Relaxed structures: Fdd2 PtF4(100) on R-3c Al2O3(0001)

3 cells of PtF4(100) on 4 of Al2O3(0001), with [010] along [1-210]; the film is strained by −0.9% and −1.0% in the plane and +1.8% along its normal. The learned potential PET-MAD placed the film on the substrate, for up to three pairs of terminations. DFT then relaxed up to 6 Å on each side of the interface, with the rest of the substrate held and the rest of the film rigid, and the same atoms of each slab alone.

The interface (64 Al, 96 F, 96 O and 24 Pt atoms), relaxed in r2SCAN+rVV10:
280
Lattice="9.4981 0 0 -4.7491 8.2256 0 0 0 50.4" pbc="T T F"
Al 0.001 2.742 6.929
Al 4.75 2.742 6.929
Al -2.374 6.855 6.929
Al 2.375 6.855 6.929
O 3.249 0.062 7.121
O 7.998 0.062 7.121
O 0.804 1.268 7.121
O 5.553 1.268 7.121
O 3.071 2.781 7.121
O 7.82 2.781 7.121
O 0.875 4.175 7.121
O 5.624 4.175 7.121
O -1.571 5.381 7.121
O 3.178 5.381 7.121
O 0.697 6.894 7.121
O 5.446 6.894 7.121
Al 2.375 1.37 8.004
Al 7.124 1.37 8.004
Al 0 5.483 8.004
Al 4.749 5.483 8.004
Al 0 0 8.267
Al 4.749 0 8.267
Al -2.374 4.112 8.267
Al 2.375 4.112 8.267
O 1.637 0.089 9.268
O 6.386 0.089 9.268
O 3.853 1.371 9.269
O 8.602 1.371 9.269
O 1.634 2.649 9.267
O 6.383 2.649 9.267
O -0.737 4.202 9.268
O 4.012 4.202 9.268
O 1.478 5.484 9.269
O 6.227 5.484 9.269
O -0.74 6.762 9.267
O 4.009 6.762 9.267
Al 0 2.741 10.143
Al 4.749 2.741 10.143
Al -2.375 6.854 10.143
Al 2.375 6.854 10.143
Al 2.374 1.371 10.6
Al 7.123 1.371 10.6
Al 0 5.484 10.6
Al 4.749 5.484 10.6
O 0.727 1.482 11.445
O 5.476 1.482 11.445
O -1.454 2.742 11.445
O 3.295 2.742 11.445
O 0.727 4.001 11.445
O 5.476 4.001 11.445
O -1.647 5.595 11.445
O 3.102 5.595 11.445
O -3.829 6.855 11.445
O 0.92 6.855 11.445
O -1.647 8.114 11.445
O 3.102 8.114 11.445
Al 0 0 12.283
Al 4.749 0 12.283
Al -2.375 4.113 12.283
Al 2.375 4.113 12.283
Al 0 2.742 12.766
Al 4.749 2.742 12.766
Al -2.375 6.855 12.766
Al 2.374 6.855 12.766
O 1.454 0 13.604
O 6.203 0 13.604
O -0.727 1.26 13.604
O 4.022 1.26 13.604
O 1.647 2.853 13.604
O 6.396 2.853 13.604
O -0.92 4.113 13.604
O 3.829 4.113 13.604
O -3.102 5.372 13.604
O 1.647 5.372 13.604
O -0.727 6.966 13.604
O 4.022 6.966 13.604
Al 2.374 1.371 14.442
Al 7.124 1.371 14.442
Al 0 5.484 14.442
Al 4.749 5.484 14.442
Al 0 0 14.925
Al 4.749 0 14.925
Al -2.375 4.113 14.925
Al 2.375 4.113 14.925
O 3.102 0.111 15.763
O 7.851 0.111 15.763
O 0.92 1.371 15.763
O 5.669 1.371 15.763
O 3.102 2.631 15.763
O 7.851 2.631 15.763
O 0.727 4.224 15.763
O 5.476 4.224 15.763
O -1.454 5.484 15.763
O 3.295 5.484 15.763
O 0.727 6.743 15.763
O 5.476 6.743 15.763
Al 0 2.742 16.601
Al 4.749 2.742 16.601
Al -2.375 6.855 16.601
Al 2.374 6.855 16.601
Al 2.374 1.371 17.083
Al 7.124 1.371 17.083
Al 0 5.484 17.083
Al 4.749 5.484 17.083
O -0.727 1.482 17.921
O 4.022 1.482 17.921
O 1.454 2.742 17.921
O 6.203 2.742 17.921
O -0.727 4.001 17.921
O 4.022 4.001 17.921
O -3.102 5.595 17.921
O 1.647 5.595 17.921
O -0.92 6.855 17.921
O 3.829 6.855 17.921
O -3.102 8.114 17.921
O 1.647 8.114 17.921
Al 4.749 0.001 18.745
Al 9.496 0 18.775
Al -2.373 4.111 18.772
Al 2.374 4.112 18.758
Al 0.001 2.737 19.25
Al 4.748 2.748 19.244
Al 2.379 6.859 19.245
Al -2.379 6.849 19.256
O 3.273 0.014 20.072
O 8.039 0.011 20.082
O 0.752 1.255 20.095
O 5.494 1.27 20.06
O 3.1 2.838 20.075
O 7.846 2.84 20.091
O 0.903 4.125 20.08
O 5.656 4.127 20.096
O -1.626 5.372 20.093
O 3.122 5.385 20.084
O 0.724 6.947 20.062
O 5.463 6.943 20.112
Al 2.373 1.355 21.109
Al 7.128 1.382 21.082
Al 0.002 5.473 21.103
Al 4.741 5.491 21.139
Al 4.747 0.006 21.325
Al -2.369 4.109 21.398
Al 2.383 4.116 21.352
Al 4.744 8.2 21.412
O 6.341 0.097 22.152
O 3.896 1.329 22.201
O 8.64 1.351 22.201
O 1.662 2.702 22.193
O 6.361 2.695 22.234
O 3.961 4.199 22.219
O 1.523 5.451 22.206
O 6.28 5.48 22.222
O -0.713 6.818 22.176
O 1.605 0.034 22.272
O -0.774 4.158 22.271
O 3.951 6.819 22.294
Al 0.04 2.71 22.777
Al 4.71 2.746 22.763
Al 2.279 6.887 22.812
Al -2.314 6.825 22.853
F 0.528 2.106 24.437
F 1.259 7.116 24.353
F 4.031 2.667 24.482
F -1.773 6.421 24.527
F 6.079 4.296 24.582
F 7.926 0.348 24.892
F 0.598 4.601 25.034
F -3.898 7.552 25.105
Pt -0.007 6.295 25.626
Pt -0.012 0.839 25.826
F 6.134 1.928 25.783
Pt 5.06 3.468 25.93
F 3.921 5.131 26.185
F -0.611 8.147 26.289
F -0.862 2.573 26.496
F 1.694 1.412 26.766
F 1.601 6.435 26.803
F -1.069 5.445 27.072
F 3.9 2.636 27.307
F 6.231 4.273 27.257
F 4.207 7.903 27.297
Pt 3.276 0.829 27.878
Pt 3.3 6.181 27.877
Pt -1.485 3.682 28.022
F -2.228 7.45 28.51
F 2.51 4.659 28.641
F 7.394 2.152 28.929
F 0.241 3.387 29.026
F 4.906 0.619 29.052
F 4.94 6.128 29.148
F 0.229 0.728 29.308
F 4.931 3.459 29.348
F 0.188 6.222 29.304
F 2.529 7.487 29.287
F 2.561 2.008 29.351
F -2.13 4.904 29.438
Pt 0.928 2.048 30.426
Pt 5.677 4.79 30.426
Pt 0.928 7.532 30.426
F 6.484 0.767 31.577
F 1.718 0.853 31.638
F -0.647 2.128 31.607
F 4.081 2.223 31.552
F 1.735 3.509 31.577
F 6.467 3.595 31.638
F 4.102 4.87 31.607
F -0.668 4.965 31.552
F -3.014 6.251 31.577
F 1.718 6.336 31.638
F -0.647 7.612 31.607
F 4.081 7.706 31.552
Pt 8.047 0.675 32.772
Pt 3.298 3.417 32.772
Pt -1.451 6.159 32.772
F 4.989 0.784 33.92
F 7.225 2.133 33.932
F 0.24 3.526 33.92
F 2.476 4.875 33.932
F 4.988 6.268 33.92
F -2.273 7.616 33.932
F 0.106 0.757 33.959
F 2.606 2.15 33.976
F 4.855 3.499 33.959
F -2.143 4.892 33.976
F 0.106 6.241 33.959
F 2.606 7.634 33.976
Pt 5.677 2.048 35.128
Pt 0.928 4.79 35.128
Pt -3.821 7.532 35.128
F 1.735 0.767 36.279
F 6.467 0.853 36.34
F 4.102 2.128 36.309
F -0.668 2.223 36.254
F 6.484 3.509 36.279
F 1.718 3.595 36.34
F -0.647 4.87 36.309
F 4.081 4.965 36.254
F -3.031 6.336 36.34
F 1.735 6.251 36.279
F 4.102 7.612 36.309
F -0.668 7.706 36.254
Pt 3.298 0.675 37.474
Pt -1.451 3.417 37.474
Pt 3.298 6.159 37.474
F 4.963 0.63 38.533
F 0.214 3.372 38.533
F 4.963 6.114 38.533
F 7.336 2.08 38.58
F 2.587 4.822 38.58
F -2.162 7.564 38.58
F 2.524 1.969 38.897
F -2.225 4.711 38.897
F 2.524 7.453 38.897
F 0.145 0.623 39.282
F 4.894 3.364 39.282
F 0.145 6.106 39.282
Pt 0.877 2.204 40.002
Pt 5.626 4.946 40.002
Pt 0.877 7.688 40.002
F 6.27 1.245 40.594
F 1.521 3.987 40.594
F -3.228 6.729 40.594
F 3.993 0.028 40.914
F -0.756 2.77 40.914
F 3.993 5.512 40.914
F 1.482 1.25 41.611
F 6.231 3.992 41.611
F 1.482 6.734 41.611
Pt 7.208 2.179 42.1
Pt 2.459 4.921 42.1
Pt -2.29 7.663 42.1
F 8.052 0.553 42.446
F 3.303 3.295 42.446
F -1.446 6.037 42.446
F 5.743 1.797 43.156
F 0.994 4.539 43.156
F -3.755 7.281 43.156
F 3.299 0.398 43.474
F -1.451 3.139 43.474
F 3.299 5.881 43.474

The strained slab of Fdd2 PtF4(100) alone (96 F and 24 Pt atoms), relaxed in r2SCAN+rVV10:
120
Lattice="9.4981 0 0 -4.7491 8.2256 0 0 0 33.6" pbc="T T F"
F 0.832 1.839 7.336
F 5.577 4.58 7.325
F 0.827 7.32 7.327
F 8.025 0.412 7.74
F 3.271 3.152 7.732
F -1.477 5.893 7.736
F 5.711 2.017 8.226
F 0.964 4.757 8.226
F -3.782 7.503 8.228
Pt 0.061 0.832 8.706
Pt 4.805 3.575 8.697
Pt 0.059 6.314 8.699
F -0.872 2.638 9.203
F 3.876 5.377 9.207
F -0.873 8.117 9.204
F 1.631 1.485 9.832
F 6.376 4.22 9.825
F 1.629 6.964 9.828
F 3.973 2.569 10.231
F -0.778 5.312 10.235
F 3.977 8.062 10.25
Pt 3.209 0.825 10.783
Pt -1.546 3.568 10.783
Pt 3.208 6.314 10.784
F 7.174 1.969 11.437
F 2.427 4.718 11.442
F -2.321 7.452 11.435
F 4.867 0.555 11.897
F 0.111 3.29 11.897
F 4.866 6.038 11.896
F 0.163 0.692 12.205
F 4.908 3.433 12.212
F 0.161 6.174 12.211
F 2.543 1.991 12.253
F -2.204 4.737 12.255
F 2.545 7.481 12.257
Pt 0.884 2.02 13.296
Pt 5.633 4.762 13.296
Pt 0.884 7.503 13.296
F 6.44 0.739 14.447
F 4.037 2.194 14.422
F 1.691 3.48 14.447
F -0.712 4.936 14.422
F -3.058 6.222 14.447
F 4.037 7.678 14.422
F 1.674 0.824 14.508
F -0.691 2.1 14.477
F 6.423 3.566 14.508
F 4.058 4.842 14.477
F 1.674 6.308 14.508
F -0.691 7.583 14.477
Pt 8.003 0.646 15.642
Pt 3.253 3.388 15.642
Pt -1.496 6.13 15.642
F 0.062 0.729 16.829
F 4.944 0.755 16.79
F 2.562 2.121 16.846
F 7.181 2.104 16.803
F 0.195 3.497 16.79
F 4.811 3.471 16.829
F 2.432 4.846 16.803
F -2.187 4.863 16.846
F 0.062 6.212 16.829
F 4.944 6.239 16.79
F -2.317 7.588 16.803
F 2.562 7.605 16.846
Pt 5.633 2.02 17.998
Pt 0.884 4.762 17.998
Pt -3.865 7.503 17.998
F 1.691 0.739 19.149
F -0.712 2.194 19.124
F 6.44 3.48 19.149
F 4.037 4.936 19.124
F 1.691 6.222 19.149
F -0.712 7.678 19.124
F 6.423 0.824 19.21
F 4.058 2.1 19.18
F 1.674 3.566 19.21
F -0.691 4.842 19.18
F -3.075 6.308 19.21
F 4.058 7.583 19.18
Pt 3.253 0.646 20.344
Pt -1.496 3.388 20.344
Pt 3.254 6.13 20.344
F 4.919 0.602 21.403
F 0.17 3.344 21.403
F 4.919 6.085 21.403
F 7.292 2.051 21.45
F 2.543 4.793 21.45
F -2.207 7.535 21.45
F 2.48 1.94 21.767
F -2.269 4.682 21.767
F 2.48 7.424 21.767
F 0.101 0.594 22.153
F 4.85 3.336 22.153
F 0.101 6.077 22.153
Pt 0.833 2.175 22.872
Pt 5.582 4.917 22.872
Pt 0.833 7.659 22.872
F 6.226 1.216 23.464
F 1.477 3.958 23.464
F -3.272 6.7 23.464
F 3.949 -0.001 23.784
F -0.8 2.741 23.784
F 3.949 5.483 23.784
F 1.438 1.222 24.481
F 6.187 3.963 24.481
F 1.438 6.705 24.481
Pt 7.164 2.151 24.97
Pt 2.415 4.893 24.97
Pt -2.334 7.634 24.97
F 8.008 0.525 25.316
F 3.259 3.267 25.316
F -1.49 6.008 25.316
F 5.699 1.768 26.026
F 0.95 4.51 26.026
F -3.799 7.252 26.026
F 3.255 0.369 26.344
F -1.495 3.111 26.344
F 3.254 5.853 26.344
